Relaxed structures: amorphous In51Zn38Hf11 oxide

A learned potential made each cell by melting and quenching, and DFT then relaxed it at 0 K.

A cell of the glass, with its volume free (Hf5In22O59Zn16), relaxed in r2SCAN+rVV10:
102
Lattice="10.8615 0 0 0 10.8615 0 0 0 10.8615" pbc="T T T"
O 10.213 2.896 0.047
O 4.712 3.922 0.026
Zn 0.675 4.458 0.19
Zn 3.59 2.363 0.349
O 8.455 8.154 0.408
In 4.421 10.189 0.475
O 7.928 0.171 0.598
In 0.996 1.5 0.635
O 0.377 8.489 0.558
O 6.248 6.591 0.965
In 8.539 2.163 1.061
In 9.719 9.896 1.088
O 1.978 3.332 1.319
In 6.326 4.499 1.276
O 3.178 6.193 1.363
O 10.832 5.737 1.468
O 3.32 0.781 1.619
In 1.402 7.198 1.769
O 3.06 8.886 1.771
O 5.805 9.441 1.93
O 0.595 0.196 2.24
In 4.665 7.564 2.22
O 8.078 4.068 2.301
In 7.659 7.703 2.307
In 3.031 4.464 2.71
O 6.125 1.875 2.816
O 8.843 1.395 2.934
O 5.049 4.88 2.863
Zn 9.749 5.061 2.865
O 8.769 9.474 2.949
In 7.073 10.829 2.912
Zn 4.253 1.63 3.192
Hf 2.145 10.025 3.21
O 9.133 6.834 3.589
O 1.132 8.147 3.576
O 6.101 7.421 3.705
Zn 10.387 1.068 3.988
O 1.721 5.469 3.991
In 7.713 2.899 4.081
O 3.325 3.04 4.284
O 3.326 0.299 4.395
In 10.101 8.632 4.385
O 9.431 4.218 4.639
O 3.39 8.569 4.566
In 5.682 5.641 4.692
O 0.531 10.303 4.71
O 6.426 10.581 4.939
O 0.571 2.172 5.208
Zn 1.589 3.806 5.155
Hf 2.215 7.006 5.287
O 6.208 3.635 5.379
O 8.707 1.668 5.547
O 3.887 5.878 5.635
In 9.15 6.084 5.616
Hf 4.605 9.952 5.576
O 0.244 6.986 6.008
O 8.78 8.444 5.97
In 4.375 2.741 6.076
O 7.113 6.123 6.149
In 1.447 0.498 6.262
Zn 9.944 3.06 6.26
In 7.265 0.932 6.761
Zn 7.016 7.99 6.756
O 5.167 0.924 6.922
O 1.677 4.648 6.914
O 5.252 8.584 6.865
O 3.086 10.116 7.016
O 2.634 2.028 7.132
Zn 6.71 4.573 7.243
O 9.696 5.031 7.348
O 2.382 7.18 7.432
Zn 3.619 5.489 7.579
O 4.803 3.915 7.794
In 9.558 9.124 7.761
O 0.266 10.528 7.768
O 7.504 2.815 7.961
Hf 0.579 6.073 8.017
O 10.407 2.743 8.19
O 8.328 0.026 8.339
Zn 1.566 3.21 8.386
In 3.854 8.422 8.425
In 3.501 0.694 8.553
O 7.796 8.267 8.56
Zn 10.039 0.983 8.8
O 0.011 7.895 8.834
O 7.343 5.301 9.02
Hf 8.967 4.018 9.137
O 4.562 6.554 9.132
In 5.867 2.912 9.344
O 1.864 5.057 9.49
O 10.205 5.46 9.742
Zn 1.001 9.451 9.688
O 2.198 1.923 9.801
In 6.594 7.114 9.803
O 2.909 9.805 9.75
Zn 7.299 10.007 9.831
O 5.551 9.095 9.897
O 4.941 1.154 10.034
O 10.694 0.093 10.404
Zn 3.555 5.468 10.397
O 7.474 3.33 10.633
Zn 9.955 7.127 10.643

A cell of the glass, with its volume free (Hf4In22O58Zn17), relaxed in r2SCAN+rVV10:
101
Lattice="11.004 0 0 0 11.004 0 0 0 11.004" pbc="T T T"
Hf 7.021 0.056 0.038
Zn 9.576 2.362 0.197
O 2.002 6.042 0.346
Hf 1.244 0.429 0.357
O 10.35 6.91 0.367
O 5.845 1.703 0.552
O 4.843 4.692 0.675
O 1.108 9.561 0.97
O 8.003 3.317 1.263
O 10.725 3.994 1.407
O 5.106 10.34 1.445
O 10.716 1.296 1.497
O 3.75 8.144 1.455
Zn 4.258 1.117 1.558
O 2.433 1.459 1.619
O 8.222 7.694 1.839
O 7.87 0.186 1.922
In 2.619 6.559 2.304
Zn 10.075 6.993 2.324
In 6.971 1.959 2.517
In 1.311 3.005 2.459
Zn 4.701 4.308 2.598
Zn 7.967 9.415 2.734
Zn 0.625 9.284 2.788
In 9.313 3.959 2.931
O 2.798 4.535 2.944
O 5.034 2.333 3.024
Zn 9.781 0.685 3.089
O 0.819 7.312 3.099
Hf 4.499 9.142 3.136
Zn 7.272 6.724 3.191
O 9.801 9.69 3.344
O 6.229 5.118 3.388
O 9.121 5.852 3.574
O 6.329 8.621 3.597
O 8.364 2.282 4.006
O 0.093 3.668 4.015
O 3.502 7.606 3.989
O 4.095 10.665 4.427
O 2.35 2.196 4.605
O 1.261 9.671 4.574
O 10.649 0.958 4.851
In 4.372 1.827 4.918
Zn 2.509 4.223 4.981
In 1.655 7.678 5.178
O 7.93 10.436 5.234
In 6.297 5.209 5.428
O 7.553 6.908 5.44
In 1.663 0.449 5.536
Zn 9.436 6.232 5.452
Zn 6.949 8.749 5.525
In 10 9.889 5.492
O 4.414 3.872 5.619
In 10.656 2.861 5.847
O 1.837 5.747 5.83
In 7.598 1.425 5.88
O 10.496 7.818 6.037
O 5.615 1.086 6.412
Zn 4.594 10.327 6.376
O 6.997 3.525 6.545
O 9.748 4.687 6.568
O 2.702 8.392 6.898
O 5.544 8.772 6.967
O 0.309 10.685 7.068
O 9.172 1.825 7.237
O 1.2 3.204 7.212
O 5.479 5.929 7.241
O 3.104 0.288 7.267
In 5.033 3.813 7.625
Zn 1.31 5.182 7.564
O 8.734 9.555 7.71
Hf 4.003 7.278 7.942
In 8.605 3.77 8.027
In 10.045 7.733 8.096
In 1.864 9.879 8.298
O 3.263 5.437 8.476
In 9.745 0.156 8.574
In 6.9 9.046 8.612
Zn 0.753 2.651 8.938
Zn 6.623 6.213 8.858
O 0.384 6.26 8.879
Zn 4.131 0.948 8.976
O 8.273 7.118 9.025
O 6.901 4.347 9.13
O 4.481 2.833 9.313
O 0.103 9.13 9.279
O 5.396 7.663 9.458
O 2.877 8.282 9.462
O 5.575 10.599 9.528
O 9.921 3.561 9.631
O 0.285 0.946 9.686
O 8.398 1.073 10.055
O 2.863 10.918 10.146
In 3.263 4.537 10.363
O 1.599 3.389 10.504
In 1.117 7.841 10.611
O 7.691 9.288 10.576
In 0.092 5.02 10.656
In 4.279 9.217 10.748
In 6.346 3.549 10.881
Zn 8.582 7.64 10.952

A cell of the glass, with its volume free (Hf5In22O59Zn16), relaxed in r2SCAN+rVV10:
102
Lattice="10.9349 0 0 0 10.9349 0 0 0 10.9349" pbc="T T T"
Zn 10.368 6.328 0.033
In 3.368 1.05 0.097
O 10.606 2.236 0.106
O 4.677 10.221 0.242
O 3.023 7.015 0.372
In 8.505 10.454 0.516
In 6.621 2.407 0.923
O 8.873 5.621 1.146
O 5.777 7.008 1.138
In 4.266 8.505 1.124
O 0.413 7.559 1.197
O 2.168 2.086 1.426
O 0.496 4.584 1.434
O 10.812 10.335 1.362
Hf 9.593 3.604 1.504
O 8.601 8.723 1.578
Zn 0.535 1.115 1.732
O 4.821 1.602 1.713
O 3.677 4.866 1.778
In 1.848 6.082 1.998
O 7.567 0.68 2.104
In 7.757 7.028 2.227
O 7.731 3.406 2.441
O 10.184 2.101 2.8
In 3.554 2.998 2.751
Zn 4.751 6.188 2.8
In 10.38 8.824 2.835
O 3.781 8.17 3.057
Zn 5.767 0.753 3.197
O 6.551 5.918 3.496
In 8.616 1.002 3.95
O 9.909 4.442 3.911
O 9.183 7.345 3.906
O 1.455 6.493 3.986
O 1.162 9.125 4.094
O 2.261 3.789 4.192
O 9.802 10.291 4.21
O 4.819 2.219 4.344
In 7.838 4.41 4.271
O 1.638 1.101 4.505
In 0.39 2.922 4.471
O 3.9 5.94 4.497
Zn 10.62 6.105 4.569
O 6.663 0.03 4.75
Hf 2.697 7.95 4.786
Zn 3.257 1.458 5.344
O 7.698 2.59 5.328
Zn 5.762 6.449 5.261
O 10.179 1.508 5.529
Hf 0.477 10.6 5.46
Hf 2.904 4.842 5.823
Zn 8.71 7.575 5.812
O 4.733 8.06 5.782
O 7.591 5.801 5.895
In 5.97 1.694 6.174
In 5.903 9.655 6.24
O 4.329 0.261 6.428
O 10.421 6.769 6.444
O 2.118 9.358 6.357
O 0.844 4.149 6.552
O 2.399 6.694 6.594
Zn 9.168 2.513 6.74
O 3.431 3.061 6.784
O 4.921 5.355 6.779
O 10.32 9.585 6.878
O 7.573 8.48 7.07
Zn 0.687 8.125 7.25
O 1.225 0.795 7.462
O 6.758 0.104 7.638
Zn 1.605 2.69 7.559
In 6.848 4.846 7.562
In 4.167 7.118 7.75
O 6.23 2.884 7.936
O 8.797 4.013 7.896
In 10.421 5.317 7.914
In 8.725 10.173 8.01
In 2.923 10.499 7.992
O 9.268 1.307 8.286
O 4.59 9.055 8.455
In 4.252 3.186 8.775
Zn 7.635 7.607 8.932
O 1.391 8.104 9.043
O 4.327 1.002 9.139
O 3.64 5.481 9.084
Zn 7.872 2.342 9.151
O 6.46 6.02 9.307
O 9.207 6.541 9.332
In 0.144 1.012 9.37
O 2.235 2.699 9.476
Hf 5.814 10.504 9.458
O 0.562 5.168 9.712
Zn 2.029 6.411 9.661
O 7.366 9.271 9.813
O 9.923 10.165 9.818
O 1.895 10.757 10.047
Zn 7.985 5.247 10.314
O 7.087 0.905 10.376
O 5.238 3.543 10.623
In 0.658 9.142 10.699
O 8.225 3.402 10.77
Zn 1.223 3.564 10.852
In 4.778 5.552 10.865

A cell of the glass, with its volume free (Hf5In22O59Zn16), relaxed in r2SCAN+rVV10:
102
Lattice="10.8684 0 0 0 10.8684 0 0 0 10.8684" pbc="T T T"
O 6.627 9.07 0.008
In 2.581 9.079 0.062
O 7.851 0.965 0.196
O 7.283 6.504 0.212
O 10.346 5.532 0.418
Zn 8.401 8.134 0.42
O 2.384 4.889 0.478
O 10.746 1.867 0.692
O 7.957 3.839 0.698
In 10.518 10.58 0.726
O 4.18 7.753 0.798
In 1.608 2.994 1.021
In 4.722 0.91 1.41
O 4.97 4.732 1.43
O 1.386 9.799 1.612
Zn 5.611 8.689 1.787
In 9.464 3.087 1.852
In 3.398 6.112 1.878
Zn 7.588 0.413 1.99
O 2.902 1.739 1.98
In 6.989 5.354 1.983
O 9.425 7.704 2.017
Hf 10.558 6.15 2.459
O 1.559 6.868 2.497
O 9.329 10.518 2.45
O 6.184 1.812 2.624
O 0.469 3.934 2.641
O 8.897 4.992 2.889
O 6.544 7.224 2.913
O 6.698 9.84 2.947
Zn 4.921 3.442 2.964
O 4.241 10.357 3.021
In 2.21 0.041 3.122
Zn 8.195 8.553 3.237
O 9.288 2.19 3.778
O 6.453 4.367 3.846
O 3.845 6.591 3.887
O 3.377 3.67 3.996
Zn 2.263 7.673 4.161
Zn 9.436 0.202 4.267
In 7.167 2.495 4.531
O 1.486 9.364 4.469
In 0.319 2.985 4.552
Hf 5.596 10.462 4.632
Zn 8.485 5.197 4.743
O 10.474 6.395 4.661
O 1.778 1.377 4.764
In 5.678 6.923 4.792
O 8.734 8.607 5.057
O 7.584 0.46 5.158
O 5.277 1.482 5.314
Zn 3.541 2.267 5.389
In 3.215 5.098 5.447
In 10.75 8.496 5.513
O 9.704 4.062 5.807
O 6.172 8.762 5.789
O 3.911 10.058 5.778
O 7.265 6.099 5.886
O 10.46 10.681 5.936
O 1.373 4.116 5.95
O 1.843 6.758 6.005
In 1.899 10.607 6.253
O 7.007 3.307 6.501
O 4.46 6.38 6.586
Hf 0.006 5.617 6.653
Zn 8.751 0.065 6.802
Hf 7.942 7.84 6.845
O 3.941 3.588 6.984
Zn 6.259 1.645 7.167
O 9.978 7.481 7.243
Zn 4.991 9.495 7.309
O 1.472 8.873 7.402
In 5.926 5.024 7.542
O 2.436 1.147 7.686
In 8.879 3.212 7.66
O 7.886 9.523 7.822
In 1.993 3.338 7.878
Hf 2.723 7.233 7.868
O 0.013 2.548 8.083
O 8.146 1.314 8.155
O 5.563 0.268 8.297
O 9.691 5.085 8.274
O 1.552 5.489 8.251
O 6.981 6.851 8.358
O 4.171 8.423 8.653
Zn 0.122 8.828 8.928
Zn 0.603 1.086 8.97
O 7.186 3.988 9.003
In 3.832 1.008 9.237
O 4.507 5.679 9.178
In 7.464 10.519 9.544
O 1.664 7.621 9.741
O 2.558 2.708 9.858
In 5.619 7.401 9.905
O 1.03 10.433 9.861
In 8.576 5.305 10
Zn 1.022 5.81 10.183
O 9.476 9.317 10.182
Zn 7.061 2.585 10.375
In 4.179 4.101 10.409
O 5.136 2.234 10.544
O 4 10.553 10.79

A cell of the glass, with its volume free (Hf5In22O60Zn17), relaxed in r2SCAN+rVV10:
104
Lattice="10.9446 0 0 0 10.9446 0 0 0 10.9446" pbc="T T T"
In 7.764 6.919 0.023
O 9.195 8.49 0.09
O 6.312 5.268 0.289
O 2.474 0.038 0.842
O 9.653 0.416 0.808
O 4.298 2.728 0.793
O 7.092 2.542 0.916
O 6.04 8.069 0.901
O 5.264 10.856 0.919
Hf 0.774 1.226 0.998
Zn 2.815 4.206 1.032
Zn 10.771 6.311 1.147
Zn 4.884 6.542 1.171
O 10.336 2.908 1.455
O 8.904 5.975 1.52
Zn 1.78 9.236 1.659
In 9.759 9.364 1.888
In 8.644 1.799 2.026
O 1.47 5.356 2.015
In 3.795 1.046 2.093
In 5.802 3.692 2.088
Zn 6.179 9.62 2.14
O 0.285 7.897 2.282
O 4.33 5.158 2.426
O 1.868 2.247 2.498
O 0.422 10.67 2.455
O 2.953 8.369 2.91
O 8.007 9.634 2.89
In 0.511 3.785 3.195
Zn 7.98 6.221 3.16
O 5.011 2.142 3.477
Hf 1.627 6.897 3.534
O 6.959 4.611 3.708
O 6.196 7.327 3.672
O 7.934 1.558 3.885
O 2.978 0.3 4.042
O 5.615 10.049 4.023
O 10.903 5.662 4.066
Zn 1.139 10.852 4.229
In 5.047 5.743 4.301
Zn 3.784 9.403 4.34
O 10.009 2.998 4.533
O 8.785 7.494 4.509
Hf 7.234 8.785 4.643
In 3.311 2.306 4.805
In 6.227 1.023 4.934
O 3.137 6.475 4.879
O 1.792 3.622 5.044
Zn 8.188 3.736 5.005
Zn 9.242 0.866 5.152
O 0.799 7.855 5.191
O 10.744 10.658 5.459
O 4.406 4.201 5.551
Hf 10.178 6.634 5.64
O 7.64 10.517 5.856
O 4.624 1.492 6.273
O 3.537 9.266 6.277
O 7.078 2.716 6.36
In 0.171 3.145 6.356
O 8.749 5.184 6.404
In 2.661 5.171 6.493
O 6.694 7.959 6.474
O 0.536 5.294 6.715
Zn 1.837 8.388 6.674
O 9.663 1.723 6.943
O 1.599 1.62 7.142
In 5.274 3.394 7.232
Zn 4.058 10.932 7.289
In 0.06 0.177 7.508
In 4.695 7.873 7.561
In 7.533 6.403 7.69
O 9.769 7.375 7.672
O 2.739 6.9 7.766
In 7.494 9.736 7.821
Zn 8.207 2.517 7.882
O 5.493 5.8 7.887
O 3.301 3.843 8.135
O 5.427 9.812 8.058
O 1.152 9.433 8.157
In 10.361 5.424 8.502
O 0.316 3.527 8.613
O 9.392 10.222 8.597
Hf 2.118 2.433 8.963
O 3.644 0.947 9.126
O 5.982 3.226 9.189
O 7.091 7.991 9.18
O 8.451 5.416 9.401
In 10.472 8.519 9.404
O 6.955 0.153 9.676
O 8.82 2.516 9.682
Zn 5.001 5 9.652
O 3.821 8.577 9.671
O 0.786 0.824 9.807
In 2.417 10.23 9.769
In 2.332 7.038 9.875
Zn 8.823 0.53 10.034
O 0.322 6.372 10.113
In 5.696 9.385 10.215
In 5.541 1.564 10.432
Zn 10.502 3.195 10.398
Zn 7.561 3.905 10.392
O 1.282 8.732 10.741
O 3.579 5.701 10.779
O 1.606 2.987 10.875

A cell of the glass, with its volume free (Hf4In22O57Zn16), relaxed in r2SCAN+rVV10:
99
Lattice="10.8498 0 0 0 10.8498 0 0 0 10.8498" pbc="T T T"
O 4.897 2.352 0.18
O 7.616 3.006 0.168
Hf 6.047 9.455 0.159
O 7.503 0.189 0.282
Zn 4.536 4.185 0.286
Zn 7.545 4.938 0.303
O 10.424 10.265 0.333
In 10.524 5.865 0.403
In 3.102 7.01 0.408
O 2.236 0.844 0.685
O 9.581 7.746 1.025
Hf 6.531 1.767 1.294
O 1.265 6.947 1.358
Zn 5.741 6.837 1.521
Zn 0.324 8.75 1.539
Zn 9.21 0.292 1.625
In 1.221 2.662 1.594
O 4.281 5.62 1.61
O 5.266 10.824 1.632
O 10.688 4.312 1.782
O 3.71 8.445 1.934
O 7.38 5.85 2.04
O 6.579 8.57 2.004
In 3.018 10.419 1.994
O 8.205 1.785 2.542
O 2.855 3.231 2.715
In 8.382 7.787 2.738
O 5.674 2.873 2.79
O 0.012 1.422 2.853
O 1.406 9.336 3.077
Zn 3.437 5.002 3.231
Zn 0.282 5.508 3.224
O 9.139 9.863 3.193
In 6.607 4.554 3.447
Zn 2.613 7.711 3.512
In 5.429 9.609 3.486
O 9.881 6.827 3.772
O 3.625 0.211 3.895
Hf 9.41 2.626 3.92
In 4.167 2.227 4.08
O 1.999 5.956 4.222
In 0.114 10.583 4.156
O 5.034 5.527 4.304
O 0.061 3.859 4.485
O 6.375 0.171 4.64
O 8.088 3.986 4.717
O 7.294 8.042 4.741
O 4.163 8.392 4.689
In 8.177 10.177 5.147
O 9.344 1.308 5.398
Zn 2.967 9.86 5.419
O 2.868 3.133 5.552
In 5.532 7.02 5.667
In 9.396 7.267 5.681
O 10.023 9.286 5.749
O 1.282 0.231 5.792
O 5.529 2.706 5.81
Hf 1.374 4.598 5.774
Zn 7.039 3.961 6.401
In 5.899 0.804 6.629
O 10.829 5.962 6.608
O 3.967 0.092 6.82
Zn 4.235 3.92 6.848
O 2.053 8.696 6.849
In 2.296 1.58 6.986
O 5.623 5.275 7.027
O 7.415 10.146 7.137
Zn 9.81 2.244 7.192
O 0.728 3.141 7.241
O 8.1 6.765 7.187
O 2.614 5.349 7.293
In 0.329 9.958 7.44
O 5.218 7.963 7.577
O 8.453 3.609 7.734
Zn 7.172 8.306 7.887
In 1.369 7.04 8.02
In 9.38 5.434 8.225
In 3.609 9.352 8.233
O 9.983 0.674 8.42
O 6.566 1.552 8.449
O 3.448 2.706 8.373
O 10.559 8.328 8.591
O 1.949 0.197 8.701
In 4.847 6.235 8.843
In 8.041 0.224 9.028
In 1.835 4.011 9.029
Zn 6.892 3.25 9.19
O 0.447 5.559 9.297
O 2.85 7.762 9.331
O 7.594 9.021 9.649
O 4.684 10.303 9.781
In 3.588 1.246 9.93
O 6.014 4.833 9.866
O 3.277 5.195 10.028
Zn 0.538 0.744 10.093
O 8.783 5.899 10.116
Zn 9.482 8.626 10.152
O 0.923 2.686 10.357
O 5.309 7.574 10.562
